Relaxed structures from a DFT study of these cases:
- the reaction Ru(EtCp)2 → C14H17Ru* + H* (by C-H scission; Ru(EtCp)2 = bis(ethylcyclopentadienyl)ruthenium) on bare Cu(111)
- the reaction Ru(EtCp)2 → Ru(EtCp)* + EtCp* (Ru(EtCp)2 = bis(ethylcyclopentadienyl)ruthenium) on bare Cu(111)
- bis(ethylcyclopentadienyl)ruthenium adsorbed on bare Cu(111)

They can include metastable forms and reference structures, such as a clean host or a free molecule. Learned potentials proposed many of the starting structures, and made any amorphous part.

A slab (C14Cu64H18Ru), relaxed in r2SCAN+rVV10 with the first 32 atoms held:
97
Lattice="10.07 0 0 -5.035 8.7209 0 0 0 27.5" pbc="T T F"
Cu 0 1.454 6
Cu 2.518 1.454 6
Cu 5.035 1.454 6
Cu 7.553 1.454 6
Cu -1.259 3.634 6
Cu 1.259 3.634 6
Cu 3.776 3.634 6
Cu 6.294 3.634 6
Cu -2.517 5.814 6
Cu 0 5.814 6
Cu 2.517 5.814 6
Cu 5.035 5.814 6
Cu -3.776 7.994 6
Cu -1.259 7.994 6
Cu 1.259 7.994 6
Cu 3.776 7.994 6
Cu 1.259 0.727 8.055
Cu 3.776 0.727 8.055
Cu 6.294 0.727 8.055
Cu 8.811 0.727 8.055
Cu 0 2.907 8.055
Cu 2.517 2.907 8.055
Cu 5.035 2.907 8.055
Cu 7.552 2.907 8.055
Cu -1.259 5.087 8.055
Cu 1.259 5.087 8.055
Cu 3.776 5.087 8.055
Cu 6.294 5.087 8.055
Cu -2.518 7.267 8.055
Cu 0 7.267 8.055
Cu 2.518 7.267 8.055
Cu 5.035 7.267 8.055
Cu 5.025 0.024 10.102
Cu 7.534 0.03 10.102
Cu 1.259 2.194 10.071
Cu 3.79 2.186 10.116
Cu 8.795 2.183 10.113
Cu 5.045 4.346 10.114
Cu -0.007 4.366 10.081
Cu 2.521 4.363 10.086
Cu 7.527 4.363 10.132
Cu -1.275 6.533 10.095
Cu 3.762 6.54 10.066
Cu 6.287 6.534 10.095
Cu 1.248 6.556 10.097
Cu -2.53 8.719 10.096
Cu 5.037 8.714 10.088
Cu 6.302 2.2 10.206
Cu 0.047 1.444 12.085
Cu 2.496 1.447 12.104
Cu 1.259 3.64 12.115
Cu -1.234 3.664 12.101
Cu 3.74 3.666 12.145
Cu -0.009 5.823 12.126
Cu 2.485 5.822 12.126
Cu 4.968 5.826 12.098
Cu -1.292 7.978 12.095
Cu 1.243 7.987 12.122
Cu 3.772 7.98 12.063
Cu 4.999 1.446 12.196
Cu 7.649 1.434 12.234
Cu -2.52 5.824 12.214
Cu -3.786 7.96 12.156
Cu 6.274 3.693 12.342
C 5.99 0.697 14.307
C 5.292 1.926 14.274
H -0.977 3.857 14.329
Ru 6.011 5.425 14.333
C 6.275 3.001 14.376
H -4.323 8.379 14.372
H 0.512 8.437 14.418
C 7.389 0.981 14.458
H 0.285 1.73 14.54
H 4.238 2.058 14.485
C 7.563 2.37 14.564
H 8.15 0.241 14.662
H -1.695 8.093 14.76
H 3.574 6.833 14.923
C 5.732 7.481 14.976
C -1.3 3.097 15.062
H -0.564 5.933 15.089
H 6.008 3.778 15.158
C 4.576 6.698 15.302
C -0.116 2.227 15.432
C -3.204 6.942 15.675
C -1.845 7.56 15.708
H 0.692 2.837 15.841
H -1.622 3.692 15.926
C -0.7 6.588 15.953
H 0.235 7.124 16.126
H -0.381 1.461 16.164
C 4.984 5.69 16.225
C 6.391 5.844 16.454
H -1.853 8.328 16.493
H 4.343 4.94 16.665
H -0.88 5.965 16.832
H 6.99 5.229 17.109
